Relaxed structures: V8CrMo3

Biaxial strain was applied to V8CrMo3 in the (100) plane. Positive strain is tensile. Indices refer to the conventional cell of the ordered crystal (C2/m). The atoms and the rest of the lattice relaxed, so that the only stress is the imposed one.

V8CrMo3 (C2/m), relaxed in r2SCAN:
{"group": "C2/m", "cell": {"a": 8.741, "b": 6.038, "c": 6.579, "beta": 109.28}, "sites": [["Cr", "2b", 0, 0.5, 0], ["Mo", "2a", 0, 0, 0], ["Mo", "4e", 0.25, 0.25, 0], ["V", "4i", 0.1642, 0.5, 0.6618], ["V", "4i", 0.1664, 0, 0.6603], ["V", "8j", 0.0837, 0.2539, 0.3348]]}

V8CrMo3 (C2/m), relaxed in HSE06:
{"group": "C2/m", "cell": {"a": 8.81, "b": 6.019, "c": 6.472, "beta": 109.83}, "sites": [["Cr", "2b", 0, 0.5, 0], ["Mo", "2a", 0, 0, 0], ["Mo", "4e", 0.25, 0.25, 0], ["V", "4i", 0.1644, 0.5, 0.6603], ["V", "4i", 0.1656, 0, 0.6594], ["V", "8j", 0.0833, 0.2557, 0.3336]]}

V8CrMo3 (C2/m), +0.5% biaxial strain in the (100) plane, relaxed in r2SCAN:
{"group": "C2/m", "cell": {"a": 8.701, "b": 6.069, "c": 6.612, "beta": 109.37}, "sites": [["Cr", "2b", 0, 0.5, 0], ["Mo", "2a", 0, 0, 0], ["Mo", "4e", 0.25, 0.25, 0], ["V", "4i", 0.164, 0.5, 0.6615], ["V", "4i", 0.1663, 0, 0.6604], ["V", "8j", 0.0839, 0.2539, 0.3351]]}

V8CrMo3 (C2/m), +0.5% biaxial strain in the (100) plane, relaxed in PBEsol:
{"group": "C2/m", "cell": {"a": 8.589, "b": 6.02, "c": 6.592, "beta": 109.09}, "sites": [["Cr", "2b", 0, 0.5, 0], ["Mo", "2a", 0, 0, 0], ["Mo", "4e", 0.25, 0.25, 0], ["V", "4i", 0.164, 0.5, 0.6616], ["V", "4i", 0.1664, 0, 0.6605], ["V", "8j", 0.084, 0.2534, 0.3358]]}

V8CrMo3 (C2/m), +0.5% biaxial strain in the (100) plane, relaxed in HSE06:
{"group": "C2/m", "cell": {"a": 8.766, "b": 6.049, "c": 6.503, "beta": 109.88}, "sites": [["Cr", "2b", 0, 0.5, 0], ["Mo", "2a", 0, 0, 0], ["Mo", "4e", 0.25, 0.25, 0], ["V", "4i", 0.1641, 0.5, 0.6593], ["V", "4i", 0.1654, 0, 0.6591], ["V", "8j", 0.0837, 0.2557, 0.3344]]}

V8CrMo3 (C2/m), +1% biaxial strain in the (100) plane, relaxed in r2SCAN:
{"group": "C2/m", "cell": {"a": 8.657, "b": 6.099, "c": 6.645, "beta": 109.44}, "sites": [["Cr", "2b", 0, 0.5, 0], ["Mo", "2a", 0, 0, 0], ["Mo", "4e", 0.25, 0.25, 0], ["V", "4i", 0.1638, 0.5, 0.6612], ["V", "4i", 0.1662, 0, 0.6605], ["V", "8j", 0.0842, 0.2539, 0.3355]]}

V8CrMo3 (C2/m), +1% biaxial strain in the (100) plane, relaxed in PBEsol:
{"group": "C2/m", "cell": {"a": 8.537, "b": 6.049, "c": 6.625, "beta": 109.08}, "sites": [["Cr", "2b", 0, 0.5, 0], ["Mo", "2a", 0, 0, 0], ["Mo", "4e", 0.25, 0.25, 0], ["V", "4i", 0.1639, 0.5, 0.6615], ["V", "4i", 0.1665, 0, 0.6607], ["V", "8j", 0.0842, 0.2534, 0.336]]}

V8CrMo3 (C2/m), +1% biaxial strain in the (100) plane, relaxed in HSE06:
{"group": "C2/m", "cell": {"a": 8.72, "b": 6.079, "c": 6.535, "beta": 109.94}, "sites": [["Cr", "2b", 0, 0.5, 0], ["Mo", "2a", 0, 0, 0], ["Mo", "4e", 0.25, 0.25, 0], ["V", "4i", 0.1638, 0.5, 0.6585], ["V", "4i", 0.1652, 0, 0.659], ["V", "8j", 0.084, 0.2557, 0.3349]]}

V8CrMo3 (C2/m), +1.5% biaxial strain in the (100) plane, relaxed in r2SCAN:
{"group": "C2/m", "cell": {"a": 8.601, "b": 6.129, "c": 6.677, "beta": 109.44}, "sites": [["Cr", "2b", 0, 0.5, 0], ["Mo", "2a", 0, 0, 0], ["Mo", "4e", 0.25, 0.25, 0], ["V", "4i", 0.1636, 0.5, 0.6609], ["V", "4i", 0.1662, 0, 0.6606], ["V", "8j", 0.0844, 0.2539, 0.3358]]}

V8CrMo3 (C2/m), +1.5% biaxial strain in the (100) plane, relaxed in PBEsol:
{"group": "C2/m", "cell": {"a": 8.489, "b": 6.079, "c": 6.658, "beta": 109.12}, "sites": [["Cr", "2b", 0, 0.5, 0], ["Mo", "2a", 0, 0, 0], ["Mo", "4e", 0.25, 0.25, 0], ["V", "4i", 0.1638, 0.5, 0.6613], ["V", "4i", 0.1664, 0, 0.6609], ["V", "8j", 0.0844, 0.2533, 0.3362]]}

V8CrMo3 (C2/m), +1.5% biaxial strain in the (100) plane, relaxed in HSE06:
{"group": "C2/m", "cell": {"a": 8.682, "b": 6.109, "c": 6.568, "beta": 110.05}, "sites": [["Cr", "2b", 0, 0.5, 0], ["Mo", "2a", 0, 0, 0], ["Mo", "4e", 0.25, 0.25, 0], ["V", "4i", 0.1636, 0.5, 0.658], ["V", "4i", 0.165, 0, 0.659], ["V", "8j", 0.0844, 0.2557, 0.3352]]}

V8CrMo3 (C2/m), +1.5% biaxial strain in the (100) plane, other dimensions held, relaxed in r2SCAN:
{"group": "C2/m", "cell": {"a": 8.755, "b": 6.129, "c": 6.678, "beta": 109.54}, "sites": [["Cr", "2b", 0, 0.5, 0], ["Mo", "2a", 0, 0, 0], ["Mo", "4e", 0.25, 0.25, 0], ["V", "4i", 0.1639, 0.5, 0.6616], ["V", "4i", 0.1664, 0, 0.661], ["V", "8j", 0.084, 0.2539, 0.3349]]}

V8CrMo3 (C2/m), +1.5% biaxial strain in the (100) plane, other dimensions held, relaxed in PBEsol:
{"group": "C2/m", "cell": {"a": 8.654, "b": 6.079, "c": 6.658, "beta": 109.36}, "sites": [["Cr", "2b", 0, 0.5, 0], ["Mo", "2a", 0, 0, 0], ["Mo", "4e", 0.25, 0.25, 0], ["V", "4i", 0.164, 0.5, 0.6618], ["V", "4i", 0.1665, 0, 0.6611], ["V", "8j", 0.0841, 0.2534, 0.3355]]}

V8CrMo3 (C2/m), +1.5% biaxial strain in the (100) plane, other dimensions held, relaxed in HSE06:
{"group": "C2/m", "cell": {"a": 8.826, "b": 6.109, "c": 6.568, "beta": 110.09}, "sites": [["Cr", "2b", 0, 0.5, 0], ["Mo", "2a", 0, 0, 0], ["Mo", "4e", 0.25, 0.25, 0], ["V", "4i", 0.164, 0.5, 0.6591], ["V", "4i", 0.1654, 0, 0.6597], ["V", "8j", 0.0838, 0.2559, 0.334]]}
